Relaxed structures from a DFT study of NO adsorbed on amorphous Al2O3 with 7.2 OH per nm²

They can include metastable forms and reference structures, such as a clean host or a free molecule. Learned potentials proposed many of the starting structures, and made any amorphous part.

A slab (Al36H14NO62, net moment 1 μB), relaxed in r2SCAN+rVV10 with the first 52 atoms held:
113
Lattice="10.3634 0 0 -0.0736 10.699 0 0 0 29" pbc="T T F"
H 0.559 4.656 5
H 9.607 0.713 5.199
H 5.632 10.403 5.731
O 0.467 5.129 5.829
O 9.748 10.666 5.761
H 9.216 6.821 6.071
O 5.081 10.394 6.52
H 5.85 3.325 6.611
H 1.074 0.032 6.696
O 8.667 6.339 6.703
O 9.895 2.857 6.856
O 7.309 9.059 6.923
O 7.394 1.112 7.008
O 5.21 2.731 7.013
O 2.407 3.369 7.13
Al 9.449 4.684 7.081
Al 1.776 5.05 7.104
O 2.843 6.349 7.106
Al 8.641 10.293 7.097
O 1.708 0.529 7.281
Al 1.059 2.227 7.485
Al 5.694 1.061 7.626
O 7.882 4.029 7.639
O 9.609 8.793 7.656
Al 8.473 2.212 7.85
Al 5.698 9.097 7.78
Al 8.071 7.673 7.858
O 3.776 9.044 8.201
Al 3.864 3.176 8.336
O 0.419 4.942 8.326
O 9.387 0.712 8.424
Al 3.141 7.388 8.432
O 4.031 1.361 8.509
O 6.329 7.542 8.528
Al 2.936 10.63 8.5
O 5.972 10.427 8.972
Al 6.879 4.149 9.114
O 0.801 2.328 9.245
O 5.134 4.168 9.174
Al 10.305 8.272 9.16
O 1.593 7.613 9.329
O 9.011 7.104 9.36
O 7.605 2.534 9.503
O 2.728 4.054 9.619
Al 0.226 0.58 9.739
O 4.096 6.629 9.674
Al 0.954 4.024 9.782
O 1.936 10.629 9.955
O 7.274 5.504 10.122
Al 5.875 6.843 10.183
O 9.971 9.604 10.252
Al 4.009 4.947 10.604
Al 5.891 10.123 10.643
Al 8.888 5.938 10.712
O 10.049 4.546 10.953
Al 8.022 1.818 11.087
Al 1.989 7.266 11.081
O 9.748 1.328 11.21
O 6.372 8.448 11.195
O 4.39 10.533 11.503
O 6.892 0.557 11.576
O 2.477 5.648 11.568
O 5.235 5.971 11.617
O 0.265 7.42 11.66
Al 2.553 10.394 11.687
O 4.518 3.562 11.76
Al 10.093 9.124 11.897
O 2.737 8.531 12.059
O 7.653 3.125 12.186
O 2.309 1.426 12.324
O 8.603 5.926 12.53
O 0.88 10.222 12.532
Al 0.401 1.202 12.71
Al 3.497 2.587 12.828
Al 6.02 3.328 12.768
Al 9.644 4.353 12.811
Al 7.064 8.495 12.876
Al 5.344 0.229 13.047
O 8.814 8.622 12.961
Al 2.266 5.349 13.309
Al 5.136 6.138 13.319
O 0.295 2.909 13.35
Al 9.964 7.027 13.446
O 5.076 1.91 13.492
O 0.545 5.496 13.528
H 1.237 3.25 13.655
O 2.626 3.734 13.798
O 6.489 7.143 13.823
O 6.62 9.986 13.788
O 9.398 0.914 13.919
O 6.035 4.703 13.901
O 3.498 6.56 13.876
Al 2.853 8.326 13.927
O 3.886 9.981 13.911
Al 7.636 5.631 14.184
O 0.996 8.032 14.162
O 8.657 4.129 14.361
Al 8.048 10.643 14.65
Al 9.18 2.502 14.866
O 8.9 6.77 14.947
H 3.896 10.041 14.883
H 0.871 8.286 15.085
H 8.618 7.624 15.339
O 7.62 1.548 15.377
O 3.003 8.591 15.693
O 8.484 9.417 15.802
H 7.065 1.727 16.135
O 10.109 2.459 16.309
N 6.879 5.415 16.311
H 3.131 7.837 16.267
H 0.394 3.136 16.497
H 9.032 9.672 16.546
O 7.061 4.548 17.031

A slab (Al36H14NO62, net moment 1 μB), relaxed in r2SCAN+rVV10 with the first 52 atoms held:
113
Lattice="10.3634 0 0 -0.0736 10.699 0 0 0 29" pbc="T T F"
H 0.559 4.656 5
H 9.607 0.713 5.199
H 5.632 10.403 5.731
O 0.467 5.129 5.829
O 9.748 10.666 5.761
H 9.216 6.821 6.071
O 5.081 10.394 6.52
H 5.85 3.325 6.611
H 1.074 0.032 6.696
O 8.667 6.339 6.703
O 9.895 2.857 6.856
O 7.309 9.059 6.923
O 7.394 1.112 7.008
O 5.21 2.731 7.013
O 2.407 3.369 7.13
Al 9.449 4.684 7.081
Al 1.776 5.05 7.104
O 2.843 6.349 7.106
Al 8.641 10.293 7.097
O 1.708 0.529 7.281
Al 1.059 2.227 7.485
Al 5.694 1.061 7.626
O 7.882 4.029 7.639
O 9.609 8.793 7.656
Al 8.473 2.212 7.85
Al 5.698 9.097 7.78
Al 8.071 7.673 7.858
O 3.776 9.044 8.201
Al 3.864 3.176 8.336
O 0.419 4.942 8.326
O 9.387 0.712 8.424
Al 3.141 7.388 8.432
O 4.031 1.361 8.509
O 6.329 7.542 8.528
Al 2.936 10.63 8.5
O 5.972 10.427 8.972
Al 6.879 4.149 9.114
O 0.801 2.328 9.245
O 5.134 4.168 9.174
Al 10.305 8.272 9.16
O 1.593 7.613 9.329
O 9.011 7.104 9.36
O 7.605 2.534 9.503
O 2.728 4.054 9.619
Al 0.226 0.58 9.739
O 4.096 6.629 9.674
Al 0.954 4.024 9.782
O 1.936 10.629 9.955
O 7.274 5.504 10.122
Al 5.875 6.843 10.183
O 9.971 9.604 10.252
Al 4.009 4.947 10.604
Al 5.887 10.124 10.643
Al 8.89 5.935 10.699
O 10.054 4.551 10.952
Al 8.022 1.815 11.091
Al 1.988 7.27 11.084
O 9.752 1.325 11.219
O 6.371 8.449 11.191
O 4.386 10.533 11.501
O 6.891 0.552 11.577
O 2.47 5.648 11.562
O 5.236 5.97 11.618
O 0.269 7.431 11.671
Al 2.549 10.397 11.686
O 4.507 3.572 11.776
Al 10.09 9.131 11.898
O 2.74 8.531 12.066
O 7.63 3.121 12.183
O 2.307 1.43 12.302
O 8.611 5.936 12.508
O 0.88 10.221 12.541
Al 0.408 1.202 12.736
Al 3.484 2.585 12.834
Al 6.008 3.333 12.781
Al 9.672 4.371 12.805
Al 7.059 8.508 12.87
Al 5.332 0.234 13.045
O 8.811 8.625 12.965
O 0.286 2.919 13.343
Al 2.262 5.347 13.303
Al 5.127 6.136 13.322
O 5.066 1.912 13.498
O 0.545 5.519 13.535
Al 9.962 7.049 13.464
H 1.236 3.249 13.666
O 2.604 3.732 13.795
O 6.484 7.146 13.802
O 6.602 9.988 13.788
O 9.361 0.925 13.907
O 6.046 4.715 13.917
O 3.489 6.551 13.867
Al 2.858 8.321 13.932
O 3.872 9.996 13.915
Al 7.638 5.638 14.088
O 0.992 8.048 14.191
O 8.649 4.151 14.339
Al 8.02 10.658 14.653
Al 9.144 2.518 14.827
O 8.851 6.748 14.941
H 3.925 10.03 14.887
H 0.82 8.416 15.067
N 1.584 0.947 15.337
H 8.564 7.593 15.345
O 7.593 1.571 15.361
O 3.098 8.558 15.684
O 8.468 9.428 15.793
O 1.35 0.024 15.979
H 6.963 1.799 16.044
O 10.124 2.49 16.249
H 3.098 7.798 16.265
H 0.274 3.265 16.482
H 8.986 9.672 16.562

A slab (Al36H14NO62, net moment 1 μB), relaxed in r2SCAN+rVV10 with the first 52 atoms held:
113
Lattice="10.3634 0 0 -0.0736 10.699 0 0 0 29" pbc="T T F"
H 0.559 4.656 5
H 9.607 0.713 5.199
H 5.632 10.403 5.731
O 0.467 5.129 5.829
O 9.748 10.666 5.761
H 9.216 6.821 6.071
O 5.081 10.394 6.52
H 5.85 3.325 6.611
H 1.074 0.032 6.696
O 8.667 6.339 6.703
O 9.895 2.857 6.856
O 7.309 9.059 6.923
O 7.394 1.112 7.008
O 5.21 2.731 7.013
O 2.407 3.369 7.13
Al 9.449 4.684 7.081
Al 1.776 5.05 7.104
O 2.843 6.349 7.106
Al 8.641 10.293 7.097
O 1.708 0.529 7.281
Al 1.059 2.227 7.485
Al 5.694 1.061 7.626
O 7.882 4.029 7.639
O 9.609 8.793 7.656
Al 8.473 2.212 7.85
Al 5.698 9.097 7.78
Al 8.071 7.673 7.858
O 3.776 9.044 8.201
Al 3.864 3.176 8.336
O 0.419 4.942 8.326
O 9.387 0.712 8.424
Al 3.141 7.388 8.432
O 4.031 1.361 8.509
O 6.329 7.542 8.528
Al 2.936 10.63 8.5
O 5.972 10.427 8.972
Al 6.879 4.149 9.114
O 0.801 2.328 9.245
O 5.134 4.168 9.174
Al 10.305 8.272 9.16
O 1.593 7.613 9.329
O 9.011 7.104 9.36
O 7.605 2.534 9.503
O 2.728 4.054 9.619
Al 0.226 0.58 9.739
O 4.096 6.629 9.674
Al 0.954 4.024 9.782
O 1.936 10.629 9.955
O 7.274 5.504 10.122
Al 5.875 6.843 10.183
O 9.971 9.604 10.252
Al 4.009 4.947 10.604
Al 5.884 10.118 10.639
Al 8.894 5.936 10.703
O 10.057 4.547 10.956
Al 8.013 1.817 11.09
Al 1.985 7.265 11.082
O 9.743 1.327 11.217
O 6.375 8.449 11.192
O 4.386 10.534 11.495
O 6.883 0.551 11.577
O 2.475 5.648 11.568
O 5.233 5.973 11.622
O 0.261 7.415 11.654
Al 2.551 10.398 11.685
O 4.507 3.571 11.772
Al 10.1 9.119 11.896
O 2.728 8.534 12.062
O 7.62 3.12 12.18
O 2.307 1.427 12.313
O 8.614 5.929 12.512
O 0.877 10.226 12.541
Al 0.401 1.209 12.722
Al 3.489 2.584 12.832
Al 6.004 3.336 12.785
Al 9.682 4.368 12.814
Al 7.067 8.508 12.873
Al 5.359 0.236 13.03
O 8.819 8.618 12.963
O 0.306 2.92 13.348
Al 2.269 5.35 13.31
Al 5.124 6.146 13.327
O 5.067 1.908 13.495
O 0.553 5.524 13.54
Al 9.954 7.043 13.469
H 1.254 3.251 13.666
O 2.62 3.735 13.8
O 6.487 7.148 13.803
O 6.63 9.995 13.787
O 9.4 0.93 13.939
O 6.039 4.718 13.919
O 3.483 6.571 13.877
Al 2.844 8.332 13.931
O 3.919 9.962 13.9
Al 7.636 5.63 14.091
O 0.97 8.056 14.182
O 8.651 4.141 14.335
Al 8.043 10.657 14.662
Al 9.151 2.521 14.87
O 8.846 6.736 14.944
H 0.721 8.634 14.918
H 3.959 10.041 14.868
O 7.595 1.563 15.364
H 8.567 7.578 15.358
O 1.824 0.699 15.493
O 3.046 8.632 15.684
O 8.497 9.418 15.79
H 6.999 1.769 16.084
N 1.322 10.504 16.077
O 10.066 2.508 16.321
H 2.776 7.97 16.32
H 0.232 3.263 16.575
H 9.029 9.653 16.551

A slab (Al36H14NO62, net moment 1 μB), relaxed in r2SCAN+rVV10 with the first 52 atoms held:
113
Lattice="10.3634 0 0 -0.0736 10.699 0 0 0 29" pbc="T T F"
H 0.559 4.656 5
H 9.607 0.713 5.199
H 5.632 10.403 5.731
O 0.467 5.129 5.829
O 9.748 10.666 5.761
H 9.216 6.821 6.071
O 5.081 10.394 6.52
H 5.85 3.325 6.611
H 1.074 0.032 6.696
O 8.667 6.339 6.703
O 9.895 2.857 6.856
O 7.309 9.059 6.923
O 7.394 1.112 7.008
O 5.21 2.731 7.013
O 2.407 3.369 7.13
Al 9.449 4.684 7.081
Al 1.776 5.05 7.104
O 2.843 6.349 7.106
Al 8.641 10.293 7.097
O 1.708 0.529 7.281
Al 1.059 2.227 7.485
Al 5.694 1.061 7.626
O 7.882 4.029 7.639
O 9.609 8.793 7.656
Al 8.473 2.212 7.85
Al 5.698 9.097 7.78
Al 8.071 7.673 7.858
O 3.776 9.044 8.201
Al 3.864 3.176 8.336
O 0.419 4.942 8.326
O 9.387 0.712 8.424
Al 3.141 7.388 8.432
O 4.031 1.361 8.509
O 6.329 7.542 8.528
Al 2.936 10.63 8.5
O 5.972 10.427 8.972
Al 6.879 4.149 9.114
O 0.801 2.328 9.245
O 5.134 4.168 9.174
Al 10.305 8.272 9.16
O 1.593 7.613 9.329
O 9.011 7.104 9.36
O 7.605 2.534 9.503
O 2.728 4.054 9.619
Al 0.226 0.58 9.739
O 4.096 6.629 9.674
Al 0.954 4.024 9.782
O 1.936 10.629 9.955
O 7.274 5.504 10.122
Al 5.875 6.843 10.183
O 9.971 9.604 10.252
Al 4.009 4.947 10.604
Al 5.889 10.122 10.643
Al 8.888 5.938 10.712
O 10.051 4.548 10.954
Al 8.02 1.817 11.087
Al 1.99 7.267 11.081
O 9.747 1.328 11.211
O 6.372 8.448 11.195
O 4.39 10.534 11.501
O 6.89 0.557 11.576
O 2.479 5.65 11.568
O 5.236 5.97 11.616
O 0.267 7.422 11.66
Al 2.554 10.396 11.687
O 4.517 3.563 11.762
Al 10.094 9.125 11.897
O 2.739 8.532 12.06
O 7.649 3.124 12.185
O 2.309 1.427 12.324
O 8.604 5.928 12.531
O 0.881 10.224 12.532
Al 0.4 1.204 12.711
Al 3.497 2.587 12.83
Al 6.019 3.33 12.771
Al 9.649 4.358 12.813
Al 7.065 8.497 12.876
Al 5.346 0.231 13.044
O 8.814 8.624 12.96
O 0.296 2.912 13.347
Al 2.268 5.351 13.31
Al 5.137 6.14 13.317
Al 9.965 7.03 13.446
O 5.076 1.911 13.494
O 0.548 5.501 13.529
H 1.238 3.251 13.656
O 2.626 3.735 13.799
O 6.487 7.146 13.824
O 6.62 9.988 13.787
O 9.402 0.914 13.924
O 6.035 4.706 13.904
O 3.5 6.561 13.878
Al 2.854 8.329 13.929
O 3.885 9.986 13.909
Al 7.638 5.63 14.189
O 0.995 8.038 14.162
O 8.66 4.134 14.361
Al 8.046 10.647 14.65
Al 9.18 2.506 14.867
O 8.902 6.775 14.947
H 3.895 10.054 14.881
H 0.854 8.326 15.072
H 8.624 7.632 15.336
O 7.619 1.554 15.369
O 3.015 8.596 15.692
O 8.477 9.416 15.801
H 7.024 1.759 16.089
O 10.122 2.456 16.301
N 6.849 5.495 16.317
H 3.066 7.842 16.277
H 0.361 3.166 16.516
H 9.014 9.675 16.553
O 6.144 6.197 16.877

A slab (Al36H14NO62, net moment 1 μB), relaxed in r2SCAN+rVV10 with the first 52 atoms held:
113
Lattice="10.3634 0 0 -0.0736 10.699 0 0 0 29" pbc="T T F"
H 0.56 4.66 5
H 9.61 0.71 5.2
H 5.63 10.4 5.73
O 0.47 5.13 5.83
O 9.75 10.67 5.76
H 9.22 6.82 6.07
O 5.08 10.39 6.52
H 5.85 3.32 6.61
H 1.07 0.03 6.7
O 8.67 6.34 6.7
O 9.9 2.86 6.86
O 7.31 9.06 6.92
O 7.39 1.11 7.01
O 5.21 2.73 7.01
O 2.41 3.37 7.13
Al 9.45 4.68 7.08
Al 1.78 5.05 7.1
O 2.84 6.35 7.11
Al 8.64 10.29 7.1
O 1.71 0.53 7.28
Al 1.06 2.23 7.48
Al 5.69 1.06 7.63
O 7.88 4.03 7.64
O 9.61 8.79 7.66
Al 8.47 2.21 7.85
Al 5.7 9.1 7.78
Al 8.07 7.67 7.86
O 3.78 9.04 8.2
Al 3.86 3.18 8.34
O 0.42 4.94 8.33
O 9.39 0.71 8.42
Al 3.14 7.39 8.43
O 4.03 1.36 8.51
O 6.33 7.54 8.53
Al 2.94 10.63 8.5
O 5.97 10.43 8.97
Al 6.88 4.15 9.11
O 0.8 2.33 9.24
O 5.13 4.17 9.17
Al 10.3 8.27 9.16
O 1.59 7.61 9.33
O 9.01 7.1 9.36
O 7.6 2.53 9.5
O 2.73 4.05 9.62
Al 0.23 0.58 9.74
O 4.1 6.63 9.67
Al 0.95 4.02 9.78
O 1.94 10.63 9.96
O 7.27 5.5 10.12
Al 5.88 6.84 10.18
O 9.97 9.6 10.25
Al 4.01 4.95 10.6
Al 5.888 10.124 10.643
Al 8.889 5.927 10.698
O 10.05 4.54 10.95
Al 8.018 1.817 11.086
Al 1.989 7.267 11.083
O 9.747 1.329 11.21
O 6.374 8.449 11.19
O 4.39 10.532 11.505
O 6.895 0.552 11.573
O 2.477 5.649 11.568
O 5.237 5.972 11.618
O 0.268 7.424 11.663
Al 2.553 10.394 11.693
O 4.515 3.57 11.769
Al 10.091 9.125 11.895
O 2.735 8.532 12.065
O 7.638 3.125 12.179
O 2.308 1.424 12.326
O 8.609 5.923 12.507
O 0.876 10.222 12.534
Al 0.397 1.202 12.715
Al 3.492 2.587 12.829
Al 6.014 3.33 12.78
Al 9.665 4.351 12.806
Al 7.062 8.505 12.871
O 8.813 8.612 12.956
Al 5.338 0.229 13.052
O 0.3 2.91 13.347
Al 2.264 5.353 13.313
Al 5.13 6.137 13.322
Al 9.96 7.037 13.444
O 5.071 1.91 13.495
O 0.541 5.504 13.523
H 1.249 3.249 13.658
O 2.616 3.734 13.796
O 6.491 7.142 13.806
O 6.618 9.99 13.787
O 9.394 0.917 13.922
O 6.048 4.712 13.915
O 3.495 6.561 13.877
Al 2.846 8.327 13.934
O 3.878 9.986 13.913
Al 7.641 5.624 14.091
O 0.987 8.029 14.177
O 8.656 4.135 14.347
Al 8.042 10.65 14.66
Al 9.174 2.508 14.868
O 8.859 6.739 14.936
H 3.884 10.046 14.886
H 0.875 8.243 15.114
H 8.578 7.588 15.341
O 7.613 1.557 15.372
O 3.009 8.587 15.696
O 8.47 9.402 15.788
H 7.032 1.76 16.105
O 10.118 2.467 16.297
H 3.138 7.835 16.272
H 0.35 3.178 16.528
O 1.089 5.525 16.491
H 9.021 9.625 16.541
N 0.412 6.375 16.865
